Relaxed structures from a DFT study of these cases:
- MoCl5 adsorbed on a full inhibitor layer of butylphosphonic acid (bound by BuPO3H2 + OH* → PC4H10O3* + H2O; 3.4 per nm²) on amorphous TiO2 with 4.1 OH per nm²
- the reaction [C4H9O3P]H* + MoCl5 → [C4H9O3P]MoCl4* + HCl at a full inhibitor layer of butylphosphonic acid (bound by BuPO3H2 + OH* → PC4H10O3* + H2O; 3.4 per nm²) on amorphous TiO2 with 4.1 OH per nm²
- the reaction MoCl5 → MoCl4* + Cl* at a full inhibitor layer of butylphosphonic acid (bound by BuPO3H2 + OH* → PC4H10O3* + H2O; 3.4 per nm²) on amorphous TiO2 with 4.1 OH per nm²
- the reaction O-H* + MoCl5 → O-MoCl4* + HCl at a full inhibitor layer of butylphosphonic acid (bound by BuPO3H2 + OH* → PC4H10O3* + H2O; 3.4 per nm²) on amorphous TiO2 with 4.1 OH per nm²
- MoCl5 adsorbed on a full inhibitor layer of butylphosphonic acid (bound by BuPO3H2 + OH* → PC4H10O3* + H2O; 3.4 per nm²), less one molecule per cell, on amorphous TiO2 with 4.1 OH per nm²
- the reaction [C4H9O3P]H* + MoCl5 → [C4H9O3P]MoCl4* + HCl at a full inhibitor layer of butylphosphonic acid (bound by BuPO3H2 + OH* → PC4H10O3* + H2O; 3.4 per nm²), less one molecule per cell, on amorphous TiO2 with 4.1 OH per nm²
- the reaction MoCl5 → MoCl4* + Cl* at a full inhibitor layer of butylphosphonic acid (bound by BuPO3H2 + OH* → PC4H10O3* + H2O; 3.4 per nm²), less one molecule per cell, on amorphous TiO2 with 4.1 OH per nm²
- the reaction O-H* + MoCl5 → O-MoCl4* + HCl at a full inhibitor layer of butylphosphonic acid (bound by BuPO3H2 + OH* → PC4H10O3* + H2O; 3.4 per nm²), less one molecule per cell, on amorphous TiO2 with 4.1 OH per nm²

They can include metastable forms and reference structures, such as a clean host or a free molecule. Learned potentials proposed many of the starting structures, and made any amorphous part.

A slab (C16Cl5H42MoO83P4Ti36, net moment 1 μB), relaxed in r2SCAN+rVV10 with the first 47 atoms held:
187
Lattice="13 0 0 -6.5 11.2583 0 0 0 30" pbc="T T F"
O 7.145 3.862 6
O -3.152 5.491 6.403
O 4.19 3.112 6.476
O 3.922 0.177 6.751
Ti 8.773 4.061 6.781
O -2.293 8.465 6.923
O 9.6 2.466 7.042
Ti 5.65 3.967 7.069
Ti -2.344 6.75 7.475
Ti 3.905 1.723 7.724
O 5.365 5.664 7.66
Ti -2.189 10.043 7.885
O -0.652 6.258 7.987
Ti 9.406 1.253 8.396
O 8.118 4.448 8.43
O 4.618 8.38 8.356
O 4.009 11.092 8.418
O 5.609 2.754 8.466
O 7.615 0.843 8.588
O 2.293 1.978 8.579
O -0.467 9.516 8.633
O -3.709 9.711 8.83
Ti 5.281 6.845 9.042
O 4.681 0.531 9.054
O -3.212 6.684 9.059
O 7.301 7.459 9.077
O 1.489 4.777 9.332
O 6.505 10.214 9.357
Ti 4.756 9.804 9.48
Ti 6.247 1.338 9.596
Ti 8.244 5.801 9.605
Ti 0.101 5.889 9.558
Ti -5.105 9.102 9.731
O 9.809 2.031 9.945
O 3.756 6.204 9.909
Ti 1.299 1.832 10.098
Ti 0.307 9.35 10.187
O 2.165 9.78 10.227
O -0.526 1.768 10.281
O 6.402 5.481 10.282
O 0.693 7.411 10.531
Ti 2.87 4.807 10.566
O -1.097 5.112 10.661
O 4.293 3.589 10.766
O 5.373 8.192 10.752
O -0.17 11.157 10.923
O 1.778 0.325 10.963
O 6.781 2.57 11.089
O 8.882 5.026 11.15
Ti 10.99 1.418 11.198
O 1.827 3.086 11.324
O -1.365 8.976 11.334
O 4.382 10.726 11.257
Ti 5.805 4.26 11.439
O -4.465 8.792 11.446
Ti -2.461 4.956 11.814
Ti 2.686 10.102 11.941
O 10.671 3.062 12.14
O 1.983 5.528 12.102
O 8.801 0.688 12.177
O 4.697 5.621 12.316
Ti 1.52 7.307 12.284
Ti -2.902 8.589 12.277
Ti 5.103 7.547 12.394
O 3.136 8.158 12.352
O 0.947 9.32 12.414
O -2.509 6.785 12.461
Ti 7.454 1.771 12.656
Ti -0.723 10.337 12.717
Ti 2.179 0.096 12.755
O -2.684 10.523 12.822
O 6.836 7.055 12.962
O 11.91 1.195 13.094
Ti 1.918 3.41 13.191
O 6.26 3.924 13.355
O 5.522 9.086 13.422
O 6.271 0.697 13.488
O 2.265 1.671 13.578
O -2.128 4.819 13.742
O -5.522 10.425 13.725
Ti -1.436 3.033 13.821
O 0.285 3.692 13.817
O 0.398 6.843 13.772
H 0.266 5.889 13.915
O -3.766 8.221 14.018
Ti 7.328 8.441 13.993
Ti 5.346 10.866 14.039
O 8.301 2.591 14.106
Ti 4.761 5.031 14.136
O 3.236 4.112 14.248
O -0.912 9.209 14.201
O 3.553 10.589 14.179
Ti -2.964 6.464 14.353
O 4.434 6.823 14.486
O 8.544 5.549 14.917
H 7.166 0.288 15.036
Ti 7.42 4.183 15.028
O 1.593 8.7 15.224
O 10.695 2.544 15.291
Ti -0.21 8.037 15.388
H 4.252 1.84 15.543
O -1.784 6.99 15.534
O 7.942 0.288 15.628
O 5.884 4.963 15.651
O 6.775 8.008 15.659
O 12.295 0.065 15.787
Ti 9.041 1.884 15.755
Ti 2.69 9.896 15.852
Ti 5.117 7.412 16.1
O 4.203 8.916 16.287
H 5.001 0.465 16.359
C 4.732 1.519 16.472
O 8.085 3.183 16.498
H 5.662 2.082 16.593
O 0.203 3.857 16.609
O 0.57 6.338 16.578
H 2.194 6.222 16.832
O 10.083 0.514 16.853
H 2.898 3.516 16.904
O 3.193 6.127 16.912
H -0.269 2.982 17
P 11.637 0.555 17.132
H -2.34 5.211 17.052
O -0.389 9.007 17.052
P 0.003 5.167 17.384
H 2.907 1.094 17.511
O -0.87 1.894 17.576
H 8.518 5.455 17.64
H -5.528 10.065 17.645
C 3.794 1.719 17.657
H 5.328 4.007 17.672
O 1.954 9.729 17.693
C 3.32 3.16 17.849
H 8.54 7.211 17.807
C -1.695 5.223 17.93
O 5.257 6.701 17.911
H 7.178 0.996 18.156
P 4.023 5.843 18.237
P 0.586 9.319 18.2
C 4.443 4.105 18.304
H 5.061 9.69 18.268
H -1.809 4.245 18.418
C 8.447 6.271 18.361
H -1.988 7.306 18.398
C 5.546 10.652 18.427
H 1.003 0.263 18.632
H 4.267 1.369 18.581
H 2.512 3.185 18.581
C -5.934 10.519 18.556
O 0.87 5.009 18.699
H 7.447 6.238 18.787
H 9.124 2.532 18.883
C -2.071 6.339 18.903
O 0.674 7.976 19.018
H -1.174 10.628 19.012
H -3.494 9.288 19.062
C 7.053 0.699 19.201
H 1.039 5.834 19.181
H 4.745 3.893 19.335
C -0.113 10.578 19.276
H 5.126 11.086 19.34
C -3.488 6.158 19.44
H 9.09 0.07 19.476
O 3.252 6.298 19.467
H 6.365 1.428 19.644
H -1.362 6.349 19.736
H 7.134 8.672 19.669
C -5.505 9.701 19.768
C 8.39 0.775 19.931
C 8.973 2.181 19.907
H 9.436 5.185 19.938
H 1.018 7.994 19.941
C -3.99 9.723 19.935
H -3.633 10.751 20.045
H -3.668 6.91 20.213
H -0.068 10.194 20.301
H 9.937 2.222 20.418
H 8.303 2.893 20.397
H 7.019 10.108 20.667
H -3.671 9.164 20.816
Cl 3.888 8.773 20.943
H 8.25 0.451 20.968
Cl 5.849 6.044 21.107
Mo 3.624 6.546 21.496
Cl 3.125 4.305 21.66
Cl 1.273 6.961 21.733
Cl 3.981 6.915 23.689

A slab (C16Cl5H42MoO83P4Ti36, net moment 1 μB), relaxed in r2SCAN+rVV10 with the first 47 atoms held:
187
Lattice="13 0 0 -6.5 11.2583 0 0 0 30" pbc="T T F"
O 7.145 3.862 6
O -3.152 5.491 6.403
O 4.19 3.112 6.476
O 3.922 0.177 6.751
Ti 8.773 4.061 6.781
O -2.293 8.465 6.923
O 9.6 2.466 7.042
Ti 5.65 3.967 7.069
Ti -2.344 6.75 7.475
Ti 3.905 1.723 7.724
O 5.365 5.664 7.66
Ti -2.189 10.043 7.885
O -0.652 6.258 7.987
Ti 9.406 1.253 8.396
O 8.118 4.448 8.43
O 4.618 8.38 8.356
O 4.009 11.092 8.418
O 5.609 2.754 8.466
O 7.615 0.843 8.588
O 2.293 1.978 8.579
O -0.467 9.516 8.633
O -3.709 9.711 8.83
Ti 5.281 6.845 9.042
O 4.681 0.531 9.054
O -3.212 6.684 9.059
O 7.301 7.459 9.077
O 1.489 4.777 9.332
O 6.505 10.214 9.357
Ti 4.756 9.804 9.48
Ti 6.247 1.338 9.596
Ti 8.244 5.801 9.605
Ti 0.101 5.889 9.558
Ti -5.105 9.102 9.731
O 9.809 2.031 9.945
O 3.756 6.204 9.909
Ti 1.299 1.832 10.098
Ti 0.307 9.35 10.187
O 2.165 9.78 10.227
O -0.526 1.768 10.281
O 6.402 5.481 10.282
O 0.693 7.411 10.531
Ti 2.87 4.807 10.566
O -1.097 5.112 10.661
O 4.293 3.589 10.766
O 5.373 8.192 10.752
O -0.17 11.157 10.923
O 1.778 0.325 10.963
O 6.772 2.573 11.102
Ti 10.992 1.417 11.198
O 8.88 5.027 11.151
O 1.817 3.091 11.319
O -1.374 8.973 11.319
O 4.378 10.725 11.254
Ti 5.798 4.27 11.447
O -4.459 8.791 11.452
Ti -2.462 4.953 11.811
Ti 2.687 10.098 11.938
O 10.681 3.059 12.14
O 1.976 5.527 12.094
O 8.804 0.686 12.187
O 4.69 5.642 12.314
Ti 1.523 7.304 12.285
O 3.137 8.161 12.349
Ti -2.894 8.579 12.288
Ti 5.107 7.566 12.4
O 0.944 9.316 12.407
O -2.499 6.776 12.471
Ti 7.451 1.761 12.657
Ti -0.729 10.327 12.708
Ti 2.182 0.091 12.752
O -2.684 10.52 12.818
O 6.836 7.059 12.98
O 11.914 1.191 13.096
Ti 1.915 3.407 13.185
O 6.233 3.958 13.374
O 5.533 9.103 13.418
O 6.269 0.679 13.495
O 2.297 1.672 13.554
O -2.135 4.807 13.735
O -5.511 10.433 13.749
Ti -1.442 3.032 13.832
O 0.44 6.818 13.794
O 0.297 3.659 13.861
H 0.294 5.865 13.935
O -3.758 8.204 14.035
Ti 7.34 8.451 13.998
O 8.257 2.61 14.105
Ti 4.745 5.066 14.136
O -0.944 9.152 14.15
Ti 5.349 10.877 14.058
O 3.224 4.14 14.222
O 3.557 10.585 14.198
Ti -2.944 6.446 14.372
O 4.414 6.857 14.488
H 7.174 0.293 14.959
Ti 7.396 4.214 15.039
O 8.557 5.551 14.956
O 1.571 8.745 15.197
O 10.638 2.516 15.257
Ti -0.196 8.036 15.369
O -1.725 6.913 15.537
O 7.913 0.3 15.602
O 5.874 5.038 15.662
O 6.768 8.039 15.669
O 12.264 0.081 15.808
Ti 8.99 1.893 15.762
H 2.734 0.926 15.939
Ti 2.686 9.909 15.858
Ti 5.129 7.41 16.103
O 4.154 8.878 16.322
H 3.317 3.315 16.43
O 8.017 3.191 16.502
H 4.702 2.27 16.649
O -0.44 4.204 16.554
O 0.691 6.446 16.694
O 10.046 0.54 16.857
O 3.297 5.889 16.939
H 2.315 6.119 16.913
C 2.79 1.306 16.96
H -0.659 3.269 16.974
O -0.499 9.022 16.985
P 11.604 0.612 17.143
C 3.709 2.511 17.055
H 5.901 0.416 17.347
H 1.776 1.575 17.267
H 10.055 4.744 17.368
O -0.906 1.963 17.543
P -0.073 5.379 17.482
H 3.129 0.492 17.607
H -5.57 10.281 17.598
O 1.849 9.78 17.664
H 5.665 4.093 17.887
H -1.844 6.921 17.882
O 5.284 6.789 17.958
P 0.383 9.69 18.052
H 4.983 9.754 18.241
C 6.178 0.051 18.339
P 4.143 5.818 18.28
C -2.646 4.966 18.396
C -1.512 6 18.361
C 5.487 10.7 18.44
C 3.868 3.01 18.485
H 8.077 1.048 18.554
C 4.827 4.202 18.581
O 0.886 4.727 18.557
C -6 10.517 18.578
H -3.639 9.073 18.731
H -2.28 4.024 18.821
H 8.777 6.388 18.766
H 0.947 0.205 18.894
H 6.687 2.055 18.892
H 2.889 3.262 18.901
H -1.254 11.157 18.894
C 7.098 1.051 19.043
H 8.333 4.715 19.035
H 4.265 2.208 19.116
C 9.138 5.442 19.187
H 6.962 8.467 19.225
H 0.963 5.219 19.402
O 3.252 6.237 19.447
H -1.173 6.268 19.365
O 0.238 8.818 19.35
H 5.056 11.111 19.36
H 5.252 4.299 19.587
C 7.385 9.419 19.56
C -4.103 9.3 19.697
H 1.059 8.737 19.881
H -3.67 10.237 20.061
H -3.822 8.512 20.396
C 7.286 0.808 20.535
H 6.935 9.624 20.538
H 9.135 1.928 20.685
C 9.407 5.599 20.677
H 1.242 11.086 20.701
H -2.829 6.352 20.877
Cl 3.041 8.847 20.855
H 6.307 0.779 21.025
H 7.693 2.873 21.06
H 9.753 4.656 21.11
C 8.154 1.887 21.166
H 8.505 5.899 21.212
Cl 0.924 6.319 21.267
Cl 5.568 6.778 21.282
Mo 3.279 6.566 21.448
Cl 3.482 4.285 21.769
H 8.311 1.706 22.23
Cl 3.168 7.006 23.641

A slab (C16H42O83P4Ti36), relaxed in r2SCAN+rVV10 with the first 47 atoms held:
181
Lattice="13 0 0 -6.5 11.2583 0 0 0 30" pbc="T T F"
O 7.145 3.862 6
O -3.152 5.491 6.403
O 4.19 3.112 6.476
O 3.922 0.177 6.751
Ti 8.773 4.061 6.781
O -2.293 8.465 6.923
O 9.6 2.466 7.042
Ti 5.65 3.967 7.07
Ti -2.344 6.75 7.475
Ti 3.905 1.723 7.724
O 5.365 5.664 7.66
Ti -2.189 10.043 7.885
O -0.652 6.258 7.987
Ti 9.406 1.253 8.396
O 8.118 4.448 8.43
O 4.618 8.38 8.356
O 4.009 11.092 8.418
O 5.609 2.754 8.466
O 7.615 0.843 8.588
O 2.293 1.978 8.579
O -0.467 9.516 8.633
O -3.709 9.711 8.83
Ti 5.281 6.845 9.042
O 4.681 0.531 9.054
O -3.212 6.684 9.059
O 7.301 7.459 9.077
O 1.489 4.777 9.332
O 6.505 10.214 9.357
Ti 4.756 9.804 9.48
Ti 6.247 1.338 9.596
Ti 8.244 5.801 9.605
Ti 0.101 5.889 9.558
Ti -5.105 9.102 9.731
O 9.809 2.031 9.945
O 3.756 6.204 9.909
Ti 1.299 1.832 10.098
Ti 0.307 9.35 10.187
O 2.165 9.78 10.227
O -0.526 1.768 10.281
O 6.402 5.481 10.282
O 0.693 7.411 10.531
Ti 2.87 4.807 10.566
O -1.097 5.112 10.661
O 4.293 3.589 10.766
O 5.373 8.192 10.752
O -0.17 11.157 10.923
O 1.778 0.325 10.963
O 6.77 2.574 11.104
O 8.883 5.024 11.149
Ti 10.992 1.418 11.197
O 1.821 3.087 11.322
O -1.366 8.968 11.336
O 4.384 10.726 11.256
Ti 5.797 4.27 11.449
O -4.469 8.787 11.45
Ti -2.461 4.95 11.812
Ti 2.69 10.099 11.94
O 10.677 3.059 12.147
O 1.978 5.527 12.096
O 8.802 0.687 12.177
O 4.686 5.63 12.312
Ti 1.526 7.305 12.279
O 3.14 8.16 12.34
Ti -2.904 8.577 12.278
Ti 5.109 7.554 12.398
O 0.947 9.316 12.41
O -2.505 6.775 12.468
Ti 7.445 1.751 12.653
Ti -0.723 10.319 12.724
Ti 2.185 0.09 12.755
O -2.686 10.505 12.826
O 6.843 7.05 12.969
O 11.93 1.197 13.08
Ti 1.919 3.4 13.189
O 6.227 3.958 13.389
O 5.544 9.094 13.411
O 6.256 0.684 13.493
O 2.296 1.666 13.568
O -2.118 4.812 13.74
O -5.511 10.428 13.743
Ti -1.439 3.035 13.835
O 0.411 6.825 13.77
O 0.301 3.658 13.861
H 0.262 5.872 13.906
O -3.756 8.206 14.028
Ti 7.338 8.437 13.995
Ti 5.361 10.878 14.023
O 8.251 2.598 14.103
Ti 4.742 5.066 14.143
O 3.56 10.592 14.148
O 3.226 4.128 14.228
O -0.903 9.202 14.211
Ti -2.946 6.449 14.366
O 4.43 6.864 14.446
O 8.56 5.534 14.94
H 7.153 0.262 15.006
Ti 7.389 4.209 15.045
O 10.636 2.499 15.25
O 1.61 8.7 15.174
Ti -0.168 8.02 15.377
O -1.738 6.949 15.528
O 7.918 0.27 15.613
Ti 8.984 1.876 15.746
O 5.887 5.074 15.67
O 6.79 7.998 15.667
O 12.274 0.116 15.766
Ti 2.717 9.888 15.806
H 3.778 0.653 15.917
Ti 5.137 7.38 16.087
O 4.215 8.894 16.227
H 4.02 3.14 16.302
O 8.019 3.17 16.5
H 2.336 1.371 16.635
O -0.449 4.127 16.567
H 2.337 6.041 16.621
O 0.673 6.376 16.598
O 3.311 5.83 16.732
O 10.059 0.515 16.844
C 3.393 1.153 16.81
H -0.673 3.185 17.005
H 10.095 4.918 16.969
P 11.612 0.596 17.113
H 5.255 2.207 17.132
C 4.177 2.423 17.11
O -0.353 8.914 17.075
P -0.082 5.339 17.438
H -5.536 10.248 17.415
H 3.447 0.444 17.641
O -0.919 1.938 17.57
O 1.996 9.702 17.642
H -1.74 6.992 17.903
C -2.795 5.106 18.038
O 5.097 6.867 17.975
H 8.073 5.173 18.182
P 3.895 5.931 18.228
H 8.826 6.753 18.153
P 0.628 9.335 18.187
H 5.082 9.708 18.179
H 5.574 4.286 18.274
C -1.556 5.98 18.264
C 3.782 3.066 18.438
H 2.706 3.259 18.45
C -5.903 10.52 18.41
C 5.572 10.663 18.368
H -0.924 11.082 18.374
H 7.805 0.945 18.463
H 10.352 4.123 18.502
H -3.475 9.203 18.489
O 0.859 4.786 18.57
C 8.923 5.743 18.569
H 1.041 0.233 18.65
C 4.582 4.348 18.733
H 1.531 5.429 18.929
C -0.138 10.718 19.041
H 7.178 8.495 19.129
H 3.971 2.35 19.245
O 2.823 6.421 19.159
H 1.631 7.645 19.159
O 0.802 8.19 19.246
H -1.302 6.053 19.324
H 5.192 11.056 19.317
C 7.335 0.592 19.385
C -5.423 9.475 19.411
C -3.901 9.427 19.472
H 9.844 1.723 19.738
H 6.753 1.435 19.774
H 4.742 4.479 19.808
H -3.498 10.391 19.794
H -0.628 10.323 19.936
H 2.498 10.632 20.001
C 8.844 5.788 20.088
H -3.548 8.667 20.172
C 8.421 0.22 20.387
H 7.917 6.259 20.423
H 7.172 9.702 20.404
H 8.878 4.777 20.504
H -3.327 6.349 20.525
C 9.354 1.392 20.658
H 8.805 2.245 21.064
H 1.457 11.141 21.321
H 10.134 1.13 21.375

A slab (C16H42O83P4Ti36), relaxed in r2SCAN+rVV10 with the first 47 atoms held:
181
Lattice="13 0 0 -6.5 11.2583 0 0 0 30" pbc="T T F"
O 7.145 3.862 6
O -3.152 5.491 6.403
O 4.19 3.112 6.476
O 3.922 0.177 6.751
Ti 8.773 4.061 6.781
O -2.293 8.465 6.923
O 9.6 2.466 7.042
Ti 5.65 3.967 7.07
Ti -2.344 6.75 7.475
Ti 3.905 1.723 7.724
O 5.365 5.664 7.66
Ti -2.189 10.043 7.885
O -0.652 6.258 7.987
Ti 9.406 1.253 8.396
O 8.118 4.448 8.43
O 4.618 8.38 8.356
O 4.009 11.092 8.418
O 5.609 2.754 8.466
O 7.615 0.843 8.588
O 2.293 1.978 8.579
O -0.467 9.516 8.633
O -3.709 9.711 8.83
Ti 5.281 6.845 9.042
O 4.681 0.531 9.054
O -3.212 6.684 9.059
O 7.301 7.459 9.077
O 1.489 4.777 9.332
O 6.505 10.214 9.357
Ti 4.756 9.804 9.48
Ti 6.247 1.338 9.596
Ti 8.244 5.801 9.605
Ti 0.101 5.889 9.558
Ti -5.105 9.102 9.731
O 9.809 2.031 9.945
O 3.756 6.204 9.909
Ti 1.299 1.832 10.098
Ti 0.307 9.35 10.187
O 2.165 9.78 10.227
O -0.526 1.768 10.281
O 6.402 5.481 10.282
O 0.693 7.411 10.531
Ti 2.87 4.807 10.566
O -1.097 5.112 10.661
O 4.293 3.589 10.766
O 5.373 8.192 10.752
O -0.17 11.157 10.923
O 1.778 0.325 10.963
O 6.772 2.574 11.097
O 8.881 5.018 11.147
Ti 10.992 1.418 11.197
O 1.814 3.089 11.327
O -1.364 8.968 11.342
O 4.384 10.727 11.258
Ti 5.801 4.267 11.445
O -4.466 8.79 11.447
Ti -2.462 4.947 11.809
Ti 2.69 10.102 11.943
O 10.681 3.058 12.147
O 1.978 5.525 12.102
O 8.797 0.691 12.174
O 4.691 5.624 12.311
Ti 1.529 7.307 12.28
O 3.142 8.159 12.344
Ti -2.906 8.576 12.279
Ti 5.116 7.547 12.398
O 0.948 9.32 12.412
O -2.514 6.773 12.464
Ti 7.447 1.764 12.653
Ti -0.724 10.332 12.719
Ti 2.184 0.086 12.752
O -2.684 10.507 12.827
O 6.85 7.049 12.968
O 11.94 1.2 13.075
Ti 1.919 3.403 13.195
O 6.251 3.955 13.375
O 5.543 9.087 13.416
O 6.256 0.698 13.487
O 2.289 1.664 13.565
O -2.116 4.813 13.737
O -5.511 10.422 13.738
Ti -1.43 3.034 13.836
O 0.417 6.837 13.778
O 0.31 3.661 13.898
H 0.249 5.887 13.911
O -3.76 8.206 14.027
Ti 7.333 8.43 14.011
Ti 5.367 10.876 14.012
O 8.259 2.594 14.114
Ti 4.757 5.05 14.141
O 3.559 10.594 14.134
O 3.242 4.11 14.236
O -0.89 9.234 14.226
Ti -2.952 6.445 14.362
O 4.461 6.853 14.444
H 7.15 0.26 15.016
O 8.56 5.538 14.967
Ti 7.402 4.197 15.052
O 10.647 2.5 15.248
O 1.625 8.692 15.182
Ti -0.168 8.043 15.377
O -1.737 6.971 15.503
O 7.915 0.266 15.624
O 12.294 0.114 15.748
Ti 8.997 1.871 15.75
O 5.869 4.994 15.679
O 6.779 7.976 15.677
Ti 2.719 9.902 15.795
H 3.171 1.042 15.955
Ti 5.102 7.403 16.098
O 4.239 8.94 16.223
O 8.041 3.165 16.511
H 2.223 6.177 16.583
O 0.631 6.372 16.617
H 3.256 3.472 16.695
O -0.615 4.182 16.651
O 3.223 6.054 16.68
O 10.074 0.513 16.814
C 3.337 0.751 16.995
H -2.654 11.042 16.995
P 11.629 0.57 17.103
H -0.745 3.225 17.063
O -0.319 8.925 17.086
H 5.132 1.923 17.255
H 2.354 0.619 17.457
P -0.154 5.385 17.491
O -0.893 1.899 17.582
C 4.146 1.816 17.726
C 3.456 3.175 17.729
H 10.022 4.636 17.701
H -1.905 6.972 17.71
O 2.039 9.688 17.651
H 6.27 9.92 17.871
H 5.344 4.186 18.003
O 5.071 6.816 17.975
H 2.485 3.097 18.223
P 3.813 5.94 18.168
P 0.674 9.316 18.2
H 6.174 0.155 18.333
C -1.555 6.144 18.322
H 8.736 6.633 18.297
C 5.507 10.558 18.325
C 4.33 4.237 18.409
H 4.618 9.935 18.448
O 0.771 4.798 18.617
C -2.714 5.188 18.608
H 7.648 4.382 18.674
H 4.332 1.506 18.762
H 1.471 5.415 18.967
H 7.972 1.671 19.138
C 9.062 5.958 19.098
C -0.1 10.653 19.087
H 9.059 0.298 19.184
O 2.796 6.398 19.175
H -1.165 6.573 19.248
H 1.674 7.607 19.172
O 0.846 8.165 19.248
H -2.416 4.439 19.35
H 6.931 8.382 19.409
H -1.061 10.259 19.432
H 0.408 0.401 19.539
H 4.4 4.067 19.488
C 7.912 5.047 19.499
C 5.978 11.1 19.674
C 8.363 0.881 19.792
H 7.026 5.626 19.767
H -3.656 6.599 19.94
H -4.813 9.451 20.044
H 11.748 0.558 20.058
C 0.707 11.252 20.242
C 7.24 8.959 20.283
H 8.186 4.425 20.355
H 9.893 2.176 20.626
C 6.182 9.979 20.692
H 6.523 0.588 20.857
H 5.228 9.465 20.856
H 1.079 10.45 20.889
C 9.101 1.506 20.967
H 7.429 8.246 21.088
H 9.562 0.738 21.594
H 8.423 2.084 21.6
H 6.46 10.43 21.65

A slab (C16Cl5H42MoO83P4Ti36, net moment 1 μB), relaxed in r2SCAN+rVV10 with the first 47 atoms held:
187
Lattice="13 0 0 -6.5 11.2583 0 0 0 30" pbc="T T F"
O 7.145 3.862 6
O -3.152 5.491 6.403
O 4.19 3.112 6.476
O 3.922 0.177 6.751
Ti 8.773 4.061 6.781
O -2.293 8.465 6.923
O 9.6 2.466 7.042
Ti 5.65 3.967 7.069
Ti -2.344 6.75 7.475
Ti 3.905 1.723 7.724
O 5.365 5.664 7.66
Ti -2.189 10.043 7.885
O -0.652 6.258 7.987
Ti 9.406 1.253 8.396
O 8.118 4.448 8.43
O 4.618 8.38 8.356
O 4.009 11.092 8.418
O 5.609 2.754 8.466
O 7.615 0.843 8.588
O 2.293 1.978 8.579
O -0.467 9.516 8.633
O -3.709 9.711 8.83
Ti 5.281 6.845 9.042
O 4.681 0.531 9.054
O -3.212 6.684 9.059
O 7.301 7.459 9.077
O 1.489 4.777 9.332
O 6.505 10.214 9.357
Ti 4.756 9.804 9.48
Ti 6.247 1.338 9.596
Ti 8.244 5.801 9.605
Ti 0.101 5.889 9.558
Ti -5.105 9.102 9.731
O 9.809 2.031 9.945
O 3.756 6.204 9.909
Ti 1.299 1.832 10.098
Ti 0.307 9.35 10.187
O 2.165 9.78 10.227
O -0.526 1.768 10.281
O 6.402 5.481 10.282
O 0.693 7.411 10.531
Ti 2.87 4.807 10.566
O -1.097 5.112 10.661
O 4.293 3.589 10.766
O 5.373 8.192 10.752
O -0.17 11.157 10.923
O 1.778 0.325 10.963
Ti 10.993 1.421 11.194
O 6.775 2.554 11.181
O 8.883 5.035 11.156
O 1.809 3.083 11.34
O -1.373 8.972 11.311
O 4.373 10.736 11.27
Ti 5.814 4.241 11.428
O -4.4 8.748 11.414
Ti -2.466 4.969 11.823
Ti 2.664 10.12 11.973
O 10.666 3.071 12.13
O 1.954 5.538 12.081
O 8.781 0.741 12.263
O 4.658 5.584 12.27
Ti 1.498 7.3 12.288
O 3.111 8.159 12.298
Ti -2.864 8.58 12.314
Ti 5.063 7.52 12.367
O 0.934 9.344 12.418
O -2.478 6.767 12.513
Ti 2.163 0.071 12.743
Ti -0.73 10.371 12.683
Ti 7.479 1.839 12.815
O -2.684 10.551 12.799
O 11.921 1.217 13.038
O 6.795 6.983 12.953
Ti 1.835 3.354 13.208
O 6.251 3.969 13.423
O 5.52 9.019 13.383
O 6.279 0.703 13.521
O 2.148 1.632 13.615
O -5.545 10.336 13.602
Ti -1.492 3.018 13.83
O -2.249 4.758 13.782
O 0.364 6.79 13.764
O 0.219 3.69 13.919
H 0.216 5.838 13.901
Ti 5.356 10.829 13.887
O -3.824 8.185 14.02
Ti 7.279 8.355 13.995
O 3.57 10.458 14.036
Ti 4.654 5.071 14.08
O -1.018 9.132 14.08
O 3.19 4.057 14.181
O 8.166 2.617 14.418
Ti -3.041 6.43 14.384
O 4.296 6.85 14.371
O 8.405 5.554 14.929
H 7.255 0.361 15.032
Ti 7.252 4.234 15.088
O 1.526 8.669 15.148
O 10.604 2.344 15.232
Ti -0.262 8.04 15.315
O 8.083 0.284 15.544
O -1.873 6.979 15.534
O 12.482 0.024 15.57
O 5.748 5.211 15.619
O 6.677 7.925 15.66
Ti 2.732 9.806 15.761
Ti 9.104 1.802 16.031
H 3.618 0.728 16.128
Ti 5.044 7.233 16.051
O 4.134 8.774 16.258
H 1.877 0.837 16.377
H 3.541 3.199 16.504
O 2.892 5.977 16.548
H 1.894 6.114 16.465
O 10.294 0.25 16.62
O 0.373 6.369 16.611
Cl 6.246 2.61 16.801
O 8.734 3.653 16.79
P 11.831 0.445 16.939
C 2.83 0.67 16.885
O -1.092 4.297 16.856
O -0.432 9.051 16.925
H -0.934 3.32 17.129
H 1.951 3.384 17.214
H -3.674 10.909 17.282
O -0.818 1.817 17.402
C 2.99 3.134 17.444
P -0.449 5.506 17.581
H 5.977 9.532 17.625
O 1.886 9.837 17.56
O 4.781 6.575 17.874
C 3.059 1.706 17.979
P 3.423 5.868 18.043
H -1.741 7.454 17.992
P 0.519 9.435 18.087
C 5.875 10.49 18.134
H -2.678 5.997 18.174
H 4.039 1.543 18.442
C 3.587 4.128 18.448
Cl 7.554 5.9 18.352
C -1.722 6.457 18.431
H -6.118 10.824 18.405
Cl 8.824 1.411 18.495
Mo 8.036 3.673 18.477
H 4.651 3.926 18.554
H 6.405 0.398 18.654
O 0.491 4.877 18.666
H -1.43 10.529 18.734
H 2.315 1.589 18.776
H 1.197 5.505 18.995
O 2.49 6.513 19.036
H 1.535 7.66 18.981
H 3.953 10.176 19.045
C -0.385 10.672 19.025
O 0.715 8.261 19.079
H 3.141 3.993 19.437
C 4.98 10.361 19.368
H 5.309 8.273 19.746
H 11.478 0.051 19.917
Cl 6.435 3.058 20.004
C -1.564 6.554 19.953
H 7.582 9.267 19.973
Cl 9.578 4.007 20.083
H -2.646 8.402 20.127
H -0.605 7.003 20.202
H -3.651 6.978 20.286
C 5.426 9.22 20.283
H -1.559 5.56 20.401
H 1.889 10.242 20.539
C -0.246 10.567 20.548
C -2.678 7.395 20.564
C 6.858 9.347 20.788
H -0.572 9.571 20.859
H 5.552 0.02 20.996
H 7.913 0.619 20.952
H 4.74 9.177 21.135
C 1.151 10.826 21.1
H 7.021 10.307 21.287
H 7.092 8.554 21.501
C -2.568 7.482 22.079
H -1.605 7.902 22.381
H -2.651 6.491 22.53
H -3.353 8.11 22.502
C 1.244 10.476 22.578
H 1.05 9.413 22.738
H 2.233 10.701 22.981
H 0.511 11.039 23.161
